Relaxed structures from a DFT study of a Si dangling bond (backed by three Si) near the interface of Al2O3 on Si(001)

They can include metastable forms and reference structures, such as a clean host or a free molecule. Learned potentials proposed many of the starting structures, and made any amorphous part.

A reaction's end (Al54H5O94Si104, net moment 1 μB), relaxed in r2SCAN:
257
Lattice="10.8885 0 0 0 10.8885 0 0.0498 0.3116 31.9149" pbc="T T T"
O 1.456 4.258 0.02
O 4.04 7.103 0.099
Si 8.369 2.583 0.547
Si 0.238 5.303 0.517
Si 5.108 5.929 0.527
Si 6.008 10.438 0.489
Si 7.74 8.774 0.629
Si 10.696 0.442 0.681
Si 2.566 3.202 0.679
Si 3.047 8.264 0.705
Si 6.866 1.346 1.838
Si 1.384 6.973 1.794
Si 6.809 6.984 1.829
Si 1.436 1.562 1.942
Si 9.568 4.174 1.865
Si 9.493 9.704 1.88
Si 4.105 4.352 1.974
Si 4.315 9.69 1.991
Si 5.517 2.853 3.142
Si 2.847 0.172 3.219
Si 8.211 5.603 3.15
Si 0.039 8.325 3.163
Si 8.209 0.148 3.343
Si 0.013 2.868 3.31
Si 2.709 5.674 3.299
Si 5.548 8.281 3.362
Si 6.86 4.233 4.53
Si 1.423 9.691 4.533
Si 4.159 1.554 4.587
Si 1.385 4.263 4.631
Si 9.562 6.971 4.551
Si 9.571 1.516 4.67
Si 4.109 6.973 4.659
Si 6.883 9.656 4.699
Si 0.079 0.143 5.947
Si 5.497 5.578 5.934
Si 5.494 0.176 5.977
Si 2.775 2.894 5.953
Si 8.199 2.909 5.965
Si 0.025 5.631 5.961
Si 8.252 8.299 6.002
Si 2.753 8.358 5.962
Si 1.417 1.517 7.316
Si 6.856 1.54 7.338
Si 4.138 4.245 7.309
Si 9.563 4.265 7.327
Si 6.851 6.938 7.322
Si 1.404 6.991 7.321
Si 4.117 9.702 7.328
Si 9.618 9.687 7.324
Si 2.761 0.161 8.691
Si 8.248 0.167 8.668
Si 0.039 2.88 8.667
Si 5.485 2.904 8.682
Si 2.784 5.619 8.656
Si 8.212 5.609 8.7
Si 0.063 8.347 8.697
Si 5.49 8.326 8.668
Si 4.128 1.528 10.015
Si 1.407 4.261 9.997
Si 4.144 6.958 10.048
Si 9.57 7.006 10.034
Si 6.88 9.688 10.011
Si 9.579 1.526 10.071
Si 6.854 4.248 10.054
Si 1.401 9.703 10.076
Si 5.544 0.202 11.328
Si 2.745 2.877 11.342
Si 0.042 5.629 11.337
Si 8.181 2.874 11.425
Si 5.543 5.632 11.425
Si 2.771 8.317 11.393
Si 8.213 8.342 11.421
Si 0.036 0.163 11.456
Si 4.224 9.695 12.627
Si 4.171 4.182 12.662
Si 9.537 4.321 12.688
Si 1.39 6.94 12.736
Si 6.832 1.499 12.821
Si 1.399 1.566 12.774
Si 6.915 6.979 12.845
Si 9.522 9.709 12.837
Si 2.935 0.193 13.946
Si 2.809 5.517 13.948
Si 10.837 2.969 14.028
Si 10.838 8.218 14.111
Si 5.56 8.461 14.08
Si 5.456 2.879 14.151
Si 8.268 5.582 14.217
Si 8.144 0.175 14.267
Si 1.251 9.914 15.002
Si 4.223 6.914 15.155
Si 1.436 4.227 15.328
Si 9.434 1.74 15.502
Si 6.822 4.21 15.541
Si 4.112 1.496 15.552
Si 9.582 6.94 15.699
Si 6.767 9.711 15.723
Si 0.445 0.743 16.238
H 2.142 9.238 16.152
Si 2.162 2.339 16.51
Si 5.699 5.914 16.646
Si 0.506 5.797 16.749
Si 2.858 7.908 16.659
Si 7.965 8.12 17.033
Si 5.583 0.446 17.103
Si 7.919 2.755 17.06
O 1.561 7.036 17.12
O 6.828 6.939 17.308
O 6.952 1.394 17.532
H 4.863 5.4 17.75
O 0.332 0.181 17.843
O 3.697 8.569 17.826
H 0.545 10.126 18.003
O 2.116 2.332 18.173
O 0.459 5.039 18.199
O 8.546 8.763 18.392
O 8.278 3.36 18.489
O 5.168 0.371 18.736
Al 1.546 0.758 19.241
Al 1.058 3.576 19.243
Al 7.016 0.879 19.43
O 1.723 9.861 19.384
Al 3.668 8.3 19.536
O 8.773 0.608 19.64
O 2.49 4.612 19.621
O 5.394 7.613 19.681
O 0.368 2.025 19.761
O 5.416 4.696 19.832
Al 1.154 5.99 19.784
O 7.912 5.614 19.879
Al 8.663 9.628 19.947
Al 6.249 6.158 20.072
O 10.699 7.175 20.124
O 2.26 7.382 20.074
Al 7.619 3.775 20.167
O 6.568 2.292 20.326
O 6.91 10.145 20.302
Al 4.401 0.231 20.424
Al 0.891 8.697 20.437
O 2.846 1.057 20.475
Al 3.908 4.406 20.589
O 0.239 4.641 20.559
Al 9.826 1.597 20.658
Al 9.123 6.608 20.73
O 4.274 9.428 20.75
O 10.228 9.634 20.776
Al 6.002 8.741 20.982
O 8.111 8.108 21.096
O 9.059 3.123 21.185
O 4.114 3.004 21.635
O 6.139 6.58 21.829
O 5.239 0.717 21.922
Al 2.747 1.911 22.029
O 3.428 5.473 22.023
O 10.581 0.914 22.084
Al 5.839 2.485 22.083
O 6.918 4.04 22.072
Al 10.451 4.402 22.156
O 1.38 9.178 22.159
O 9.091 5.665 22.256
O 1.487 3.134 22.381
Al 10.642 10.02 22.533
O 6.229 9.126 22.748
Al 4.67 6.446 22.774
O 7.367 1.657 22.925
Al 8.202 8.43 22.9
Al 6.674 10.923 22.923
Al 8.319 3.11 22.989
Al 2.18 4.64 22.991
O 0.729 5.607 23.046
Al 7.223 5.561 23.118
O 9.998 8.291 23.178
O 2.153 0.905 23.332
O 3.996 7.944 23.278
O 8.362 10.205 23.259
Al 2.441 8.739 23.443
Al 0.405 1.791 23.544
O 10.061 3.158 23.476
O 5.29 2.717 23.977
O 5.488 5.559 24.024
Al 10.905 6.978 23.953
O 7.664 7.136 23.978
O 7.942 4.333 24.328
Al 4.987 9.17 24.287
O 10.76 10.795 24.271
O 2.99 4.107 24.438
O 5.744 10.816 24.513
O 1.47 7.818 24.602
Al 4.751 4.187 24.724
O 3.214 9.764 24.713
Al 9.137 10.473 24.852
Al 2.145 0.43 25.087
Al 5.071 1.409 25.098
O 1.031 2.04 25.319
O 10.254 6.144 25.361
Al 8.869 5.053 25.601
O 3.442 1.561 25.707
Al 7.399 7.668 25.662
O 5.71 8.28 25.658
O 8.552 9.039 25.715
Al 2.31 3.147 25.866
O 8.564 0.608 26.192
Al 1.99 8.418 26.228
O 1.444 10.201 26.443
O 4.488 4.328 26.5
O 7.722 6.088 26.459
O 5.871 2.006 26.571
O 1.847 4.906 26.552
O 9.872 4.216 26.819
O 3.466 7.427 26.773
Al 0.28 5.73 26.921
Al 3.388 5.69 27.072
Al 7.355 1.364 27.179
O 0.791 7.505 27.203
Al 5.183 8.101 27.427
Al 8.227 9.742 27.378
O 2.724 2.884 27.745
Al 4.722 2.853 27.687
O 7.247 8.28 27.693
Al 0.408 10.853 27.741
Al 9.671 2.968 27.997
O 9.938 9.714 27.971
O 7.959 2.641 28.179
Al 7.611 6.579 28.183
O 7.05 10.88 28.218
O 10.614 1.51 28.338
O 5.65 6.531 28.268
O 4.678 9.417 28.387
O 9.429 6.88 28.545
Al 10.637 8.121 28.504
O 0.513 5.215 28.689
O 4.424 1.343 28.778
Al 1.903 4.184 28.891
O 3.313 5.268 28.857
O 1.793 10.929 28.933
Al 2.695 1.531 28.955
O 5.597 3.764 28.965
Al 5.451 10.747 29.121
O 7.955 5.213 29.3
Al 5 5.389 29.423
Al 7.28 3.625 29.533
Al 9.807 5.399 29.622
O 9.901 3.505 29.686
O 1.641 2.679 29.906
O 0.566 8.567 29.906
Al 10.844 2.064 30.183
Al 1.399 9.936 30.378
O 5.71 10.924 30.836
O 0.387 0.42 31.032
O 5.531 5.555 31.036
O 7.532 3.153 31.156
O 10.286 6.017 31.166
H 8.21 8.712 31.159
H 3.439 2.897 31.516
O 2.636 9.63 31.492
O 9.786 1.987 31.884

A reaction's end (Al54H5O94Si104, net moment 1 μB), relaxed in r2SCAN:
257
Lattice="10.8885 0 0 0 10.8885 0 0.0498 0.3116 31.9149" pbc="T T T"
O 1.451 4.236 0.01
O 4.035 7.08 0.095
Si 8.363 2.565 0.547
Si 0.235 5.284 0.515
Si 5.105 5.908 0.527
Si 5.999 10.42 0.487
Si 7.732 8.755 0.632
Si 10.691 0.424 0.684
Si 2.56 3.183 0.685
Si 3.043 8.241 0.705
Si 6.859 1.327 1.838
Si 1.379 6.953 1.797
Si 6.803 6.964 1.833
Si 1.429 1.543 1.949
Si 9.563 4.156 1.865
Si 9.487 9.685 1.883
Si 4.1 4.333 1.977
Si 4.307 9.67 1.991
Si 5.512 2.833 3.148
Si 2.84 0.151 3.227
Si 8.205 5.584 3.156
Si 0.033 8.306 3.169
Si 8.202 0.13 3.346
Si 0.005 2.85 3.315
Si 2.705 5.655 3.305
Si 5.54 8.263 3.366
Si 6.855 4.213 4.539
Si 1.415 9.67 4.545
Si 4.152 1.534 4.596
Si 1.379 4.245 4.638
Si 9.556 6.952 4.558
Si 9.562 1.498 4.677
Si 4.103 6.956 4.669
Si 6.876 9.637 4.704
Si 5.491 5.559 5.944
Si 0.07 0.125 5.958
Si 5.488 0.156 5.987
Si 2.768 2.874 5.962
Si 8.192 2.889 5.977
Si 0.02 5.611 5.971
Si 2.748 8.337 5.979
Si 8.245 8.281 6.009
Si 1.41 1.499 7.328
Si 4.131 4.226 7.32
Si 9.558 4.245 7.34
Si 6.846 6.92 7.332
Si 1.397 6.966 7.339
Si 4.111 9.685 7.344
Si 9.608 9.668 7.336
Si 6.849 1.519 7.352
Si 2.753 0.146 8.708
Si 8.238 0.146 8.686
Si 0.035 2.862 8.684
Si 5.475 2.883 8.694
Si 2.778 5.593 8.678
Si 8.208 5.591 8.711
Si 0.057 8.33 8.708
Si 5.485 8.305 8.681
Si 4.116 1.515 10.038
Si 1.406 4.231 10.029
Si 9.567 6.988 10.046
Si 6.868 9.666 10.034
Si 9.573 1.507 10.085
Si 6.844 4.23 10.062
Si 4.137 6.941 10.063
Si 1.396 9.681 10.093
Si 5.521 0.177 11.352
Si 2.743 2.852 11.391
Si 8.172 2.857 11.427
Si 0.049 5.622 11.355
Si 5.535 5.613 11.436
Si 2.766 8.298 11.412
Si 8.211 8.32 11.434
Si 0.035 0.147 11.471
Si 4.164 4.184 12.699
Si 9.53 4.307 12.681
Si 4.192 9.684 12.668
Si 1.404 1.521 12.817
Si 6.82 1.486 12.823
Si 1.388 6.936 12.77
Si 9.522 9.687 12.842
Si 6.903 6.962 12.852
Si 10.839 2.964 14.011
Si 2.825 5.537 14.001
Si 2.869 11.001 14.043
Si 10.885 8.274 14.135
Si 5.538 8.424 14.089
Si 8.134 0.154 14.248
Si 5.454 2.858 14.162
Si 8.274 5.572 14.209
Si 1.432 4.204 15.33
Si 4.184 6.964 15.268
Si 1.455 9.66 15.331
Si 9.469 1.688 15.456
Si 6.843 4.186 15.528
Si 4.103 1.477 15.56
Si 9.602 6.946 15.652
Si 6.771 9.685 15.706
Si 0.466 0.642 16.249
Si 2.141 2.299 16.491
Si 5.728 5.901 16.634
Si 2.661 8.098 16.569
Si 0.499 5.799 16.723
Si 7.959 2.721 17.027
Si 7.996 8.101 16.997
Si 5.596 0.428 17.072
O 1.566 6.998 17.168
O 6.884 6.902 17.298
O 6.973 1.37 17.523
H 4.937 5.369 17.762
O 0.124 0.399 17.916
O 3.406 8.755 17.872
O 2.053 2.367 18.175
O 0.399 5.05 18.189
H 10.099 0.532 18.259
O 8.561 8.751 18.372
O 8.325 3.309 18.475
H 2.088 9.535 18.573
O 5.198 0.346 18.732
Al 1.481 0.879 19.185
Al 0.997 3.625 19.222
O 1.607 9.919 19.343
Al 7.02 0.852 19.388
Al 3.779 8.163 19.47
O 8.826 0.597 19.564
O 2.453 4.638 19.606
O 5.472 7.586 19.554
Al 1.143 6.016 19.719
O 0.35 2.087 19.84
O 5.38 4.676 19.824
O 7.922 5.568 19.864
Al 8.677 9.576 19.927
Al 6.26 6.109 20.017
O 2.26 7.423 20.035
Al 7.653 3.737 20.134
O 10.694 7.192 20.114
O 6.6 2.267 20.305
O 6.961 10.133 20.312
O 2.806 0.99 20.445
Al 4.389 11.069 20.39
O 0.195 4.7 20.549
Al 0.858 8.664 20.466
Al 3.872 4.389 20.565
Al 9.803 1.593 20.69
Al 9.14 6.554 20.716
O 4.301 9.356 20.673
O 10.233 9.641 20.776
Al 6.051 8.683 20.955
O 8.127 8.071 21.078
O 9.056 3.118 21.195
O 4.084 2.968 21.587
O 6.104 6.621 21.759
O 5.232 0.688 21.876
Al 2.702 1.895 21.985
Al 5.827 2.468 22.043
O 3.417 5.464 21.998
O 10.555 0.901 22.099
O 6.903 4.036 22.051
O 1.382 9.19 22.141
Al 10.463 4.386 22.159
O 1.46 3.146 22.345
O 9.081 5.645 22.258
Al 10.618 10.013 22.547
Al 4.659 6.444 22.739
O 6.238 9.11 22.723
O 7.363 1.642 22.887
Al 8.208 8.411 22.886
Al 6.676 10.905 22.878
Al 8.303 3.105 22.985
Al 2.176 4.634 22.977
Al 7.22 5.547 23.101
O 0.727 5.6 23.052
O 10.005 8.273 23.165
O 8.377 10.19 23.229
O 2.126 0.912 23.315
O 3.988 7.939 23.258
Al 2.44 8.742 23.434
O 10.048 3.145 23.481
Al 0.385 1.775 23.562
O 5.287 2.706 23.94
O 5.485 5.547 23.974
Al 10.906 6.967 23.96
O 7.65 7.123 23.957
O 7.925 4.32 24.321
Al 4.991 9.166 24.264
O 10.747 10.784 24.277
O 2.991 4.088 24.41
O 5.755 10.811 24.477
O 1.467 7.826 24.593
Al 4.751 4.177 24.695
O 3.227 9.783 24.669
Al 9.117 10.468 24.842
Al 2.157 0.428 25.077
Al 5.08 1.402 25.071
O 1.034 2.03 25.319
O 10.242 6.131 25.357
Al 8.86 5.033 25.596
Al 7.387 7.653 25.649
O 5.699 8.269 25.638
O 3.451 1.56 25.686
O 8.532 9.03 25.69
Al 2.313 3.145 25.857
O 8.549 0.602 26.175
Al 1.978 8.399 26.234
O 7.709 6.071 26.442
O 1.457 10.188 26.432
O 5.873 2.002 26.547
O 4.482 4.319 26.473
O 1.843 4.903 26.515
O 9.865 4.194 26.809
O 3.459 7.415 26.761
Al 0.274 5.707 26.914
Al 3.379 5.676 27.061
Al 7.347 1.354 27.173
O 0.78 7.485 27.193
Al 5.176 8.088 27.415
Al 8.217 9.728 27.362
Al 4.719 2.841 27.67
O 2.722 2.879 27.736
O 7.242 8.261 27.669
Al 0.412 10.834 27.735
O 9.932 9.697 27.938
Al 9.669 2.949 27.995
O 7.955 2.626 28.176
Al 7.604 6.56 28.17
O 7.043 10.864 28.203
O 10.61 1.489 28.331
O 5.644 6.518 28.255
O 4.676 9.406 28.371
O 9.424 6.858 28.528
Al 10.624 8.107 28.491
O 0.514 5.193 28.675
O 4.423 1.33 28.757
O 3.308 5.257 28.844
Al 2.695 1.517 28.945
O 5.591 3.755 28.947
Al 1.902 4.168 28.912
O 1.795 10.914 28.925
Al 5.446 10.732 29.117
O 7.951 5.196 29.288
Al 4.994 5.379 29.417
Al 7.271 3.611 29.531
Al 9.804 5.38 29.617
O 9.903 3.489 29.679
O 1.639 2.657 29.901
O 0.554 8.566 29.882
Al 10.838 2.045 30.188
Al 1.397 9.922 30.377
O 5.703 10.908 30.829
O 0.388 0.404 31.03
O 5.526 5.537 31.029
O 7.532 3.136 31.149
O 10.293 6.001 31.154
H 8.202 8.694 31.16
H 3.431 2.877 31.519
O 2.635 9.598 31.48
O 9.782 1.967 31.877

A reaction's end (Al54H5O94Si104, net moment 1 μB), relaxed in r2SCAN:
257
Lattice="10.8885 0 0 0 10.8885 0 0.0498 0.3116 31.9149" pbc="T T T"
O 1.444 4.232 0.015
O 4.033 7.08 0.091
Si 8.358 2.564 0.542
Si 0.228 5.28 0.512
Si 5.102 5.906 0.52
Si 5.997 10.417 0.483
Si 7.73 8.75 0.622
Si 10.686 0.424 0.675
Si 2.556 3.177 0.675
Si 3.039 8.241 0.696
Si 6.858 1.322 1.832
Si 1.378 6.949 1.786
Si 6.802 6.96 1.823
Si 1.427 1.538 1.941
Si 9.56 4.15 1.862
Si 9.486 9.68 1.87
Si 4.098 4.327 1.966
Si 4.305 9.665 1.986
Si 5.511 2.828 3.137
Si 8.203 5.579 3.147
Si 2.839 0.145 3.218
Si 0.032 8.3 3.155
Si 8.202 0.123 3.335
Si 0.005 2.844 3.307
Si 2.704 5.65 3.292
Si 5.54 8.256 3.357
Si 6.855 4.204 4.527
Si 9.559 6.946 4.546
Si 1.415 9.66 4.532
Si 4.154 1.527 4.583
Si 1.381 4.238 4.625
Si 9.564 1.488 4.666
Si 4.104 6.946 4.655
Si 6.879 9.63 4.692
Si 0.071 0.113 5.945
Si 2.772 2.869 5.947
Si 5.492 5.549 5.931
Si 5.49 0.149 5.974
Si 8.193 2.879 5.963
Si 0.023 5.604 5.957
Si 2.749 8.326 5.963
Si 8.249 8.273 5.996
Si 1.416 1.488 7.305
Si 6.852 1.51 7.34
Si 4.135 4.217 7.31
Si 9.563 4.233 7.321
Si 6.85 6.911 7.313
Si 1.403 6.955 7.326
Si 4.113 9.674 7.325
Si 9.608 9.659 7.325
Si 2.76 0.138 8.686
Si 8.237 0.135 8.678
Si 0.04 2.845 8.66
Si 5.48 2.873 8.684
Si 2.784 5.581 8.668
Si 8.212 5.579 8.691
Si 0.064 8.321 8.692
Si 5.489 8.295 8.661
Si 4.125 1.498 10.024
Si 1.413 4.202 10.007
Si 6.855 4.22 10.048
Si 4.148 6.935 10.048
Si 9.574 6.973 10.022
Si 6.862 9.655 10.022
Si 9.582 1.496 10.068
Si 1.403 9.678 10.071
Si 0.051 5.592 11.324
Si 5.516 0.162 11.358
Si 2.752 2.827 11.384
Si 8.185 2.846 11.416
Si 5.546 5.602 11.425
Si 2.78 8.304 11.39
Si 8.216 8.307 11.411
Si 0.04 0.133 11.463
Si 4.178 4.163 12.679
Si 9.543 4.29 12.677
Si 1.399 6.921 12.703
Si 4.173 9.686 12.694
Si 1.403 1.508 12.82
Si 6.841 1.468 12.811
Si 6.919 6.956 12.839
Si 9.524 9.668 12.821
Si 10.847 2.961 14.033
Si 2.844 5.546 13.955
Si 10.88 8.218 14.076
Si 5.559 8.424 14.088
Si 2.846 10.995 14.111
Si 5.476 2.849 14.151
Si 8.286 5.556 14.218
Si 8.161 0.139 14.254
Si 4.224 6.929 15.229
Si 1.452 4.248 15.299
Si 1.342 9.561 15.409
Si 9.488 1.675 15.482
Si 6.856 4.167 15.536
Si 4.128 1.494 15.569
Si 9.617 6.945 15.654
Si 6.783 9.683 15.713
Si 0.53 0.763 16.306
Si 2.216 2.42 16.52
Si 5.738 5.88 16.638
Si 2.735 8.063 16.557
H 0.411 9.282 16.633
Si 0.53 5.808 16.735
Si 8.003 8.102 17.016
Si 5.602 0.429 17.094
Si 7.971 2.706 17.051
O 1.645 6.957 17.154
O 6.885 6.901 17.279
O 6.983 1.361 17.529
H 4.934 5.36 17.762
O 3.531 8.71 17.803
O 0.44 0.399 17.864
O 2.135 2.469 18.186
O 0.401 5.056 18.189
O 8.55 8.738 18.394
O 8.309 3.325 18.485
H 1.254 9.683 18.52
O 5.178 0.366 18.727
Al 1.501 0.899 19.175
Al 1.025 3.645 19.232
Al 7.018 0.866 19.423
O 1.607 9.884 19.405
Al 3.714 8.23 19.457
O 2.459 4.682 19.619
O 5.418 7.594 19.583
O 8.778 0.604 19.651
Al 1.14 6.028 19.747
O 0.38 2.117 19.833
O 5.376 4.683 19.828
O 7.897 5.588 19.862
Al 8.665 9.621 19.932
Al 6.232 6.13 20.032
Al 7.631 3.755 20.148
O 10.675 7.189 20.123
O 2.24 7.431 20.061
O 6.568 2.288 20.309
O 6.911 10.127 20.293
O 2.811 0.996 20.441
Al 4.39 11.084 20.394
Al 0.836 8.651 20.525
Al 3.869 4.408 20.577
O 0.208 4.703 20.559
Al 9.822 1.608 20.657
Al 9.104 6.585 20.715
O 4.268 9.381 20.686
O 10.201 9.617 20.814
Al 6.013 8.696 20.956
O 8.095 8.086 21.086
O 9.051 3.13 21.19
O 4.072 2.979 21.591
O 6.094 6.613 21.779
O 5.221 0.703 21.887
Al 2.701 1.893 21.986
Al 5.813 2.48 22.05
O 3.406 5.468 22.019
O 10.562 0.918 22.087
O 6.894 4.043 22.056
Al 10.434 4.404 22.151
O 1.367 9.199 22.174
O 9.061 5.662 22.252
O 1.459 3.138 22.368
Al 10.601 10.036 22.555
O 6.215 9.122 22.727
Al 4.646 6.451 22.753
O 7.345 1.653 22.9
Al 8.194 8.421 22.886
Al 6.661 10.915 22.888
Al 8.295 3.108 22.982
Al 2.157 4.638 22.985
O 0.708 5.607 23.056
Al 7.207 5.558 23.102
O 9.988 8.283 23.186
O 8.357 10.199 23.241
O 2.129 0.908 23.317
O 3.977 7.946 23.271
Al 0.386 1.799 23.544
O 10.038 3.161 23.479
Al 2.429 8.744 23.454
O 5.266 2.718 23.946
O 5.474 5.558 23.992
Al 10.892 6.976 23.967
O 7.637 7.134 23.961
O 7.916 4.33 24.321
Al 4.981 9.172 24.271
O 10.732 10.8 24.279
O 2.973 4.109 24.428
O 5.739 10.818 24.487
O 1.458 7.821 24.607
Al 4.736 4.188 24.702
O 3.212 9.779 24.697
Al 9.107 10.474 24.848
Al 2.138 0.434 25.076
Al 5.063 1.41 25.072
O 1.022 2.04 25.313
O 10.233 6.14 25.367
Al 8.85 5.041 25.596
Al 7.378 7.661 25.649
O 5.692 8.279 25.648
O 3.435 1.564 25.691
O 8.524 9.037 25.704
Al 2.301 3.148 25.857
O 8.543 0.606 26.187
Al 1.972 8.411 26.238
O 7.702 6.081 26.447
O 1.436 10.197 26.434
O 4.474 4.326 26.482
O 1.831 4.901 26.546
O 5.86 2.005 26.55
O 9.852 4.203 26.815
O 3.451 7.422 26.768
Al 0.261 5.72 26.922
Al 3.374 5.684 27.065
Al 7.334 1.357 27.174
O 0.774 7.496 27.205
Al 5.168 8.094 27.42
Al 8.207 9.733 27.372
Al 4.708 2.845 27.67
O 2.715 2.877 27.734
O 7.23 8.269 27.687
Al 0.395 10.842 27.733
Al 9.654 2.954 27.994
O 9.921 9.704 27.957
O 7.942 2.629 28.178
Al 7.594 6.568 28.174
O 7.029 10.871 28.208
O 10.6 1.497 28.331
O 5.633 6.521 28.258
O 4.66 9.407 28.382
O 9.413 6.867 28.538
Al 10.616 8.114 28.502
O 0.498 5.203 28.684
O 4.412 1.333 28.763
O 3.298 5.261 28.848
Al 2.684 1.521 28.943
Al 1.89 4.174 28.884
O 1.782 10.918 28.924
O 5.58 3.755 28.952
Al 5.434 10.736 29.116
O 7.939 5.2 29.292
Al 4.984 5.379 29.414
Al 7.261 3.615 29.531
Al 9.791 5.384 29.619
O 9.888 3.492 29.681
O 1.629 2.668 29.894
O 0.544 8.564 29.9
Al 10.833 2.052 30.178
Al 1.392 9.924 30.372
O 5.696 10.91 30.831
O 0.384 0.409 31.026
O 5.523 5.535 31.026
O 7.52 3.14 31.151
O 10.277 5.999 31.161
H 8.197 8.688 31.15
H 3.424 2.869 31.509
O 2.629 9.604 31.479
O 9.775 1.968 31.875
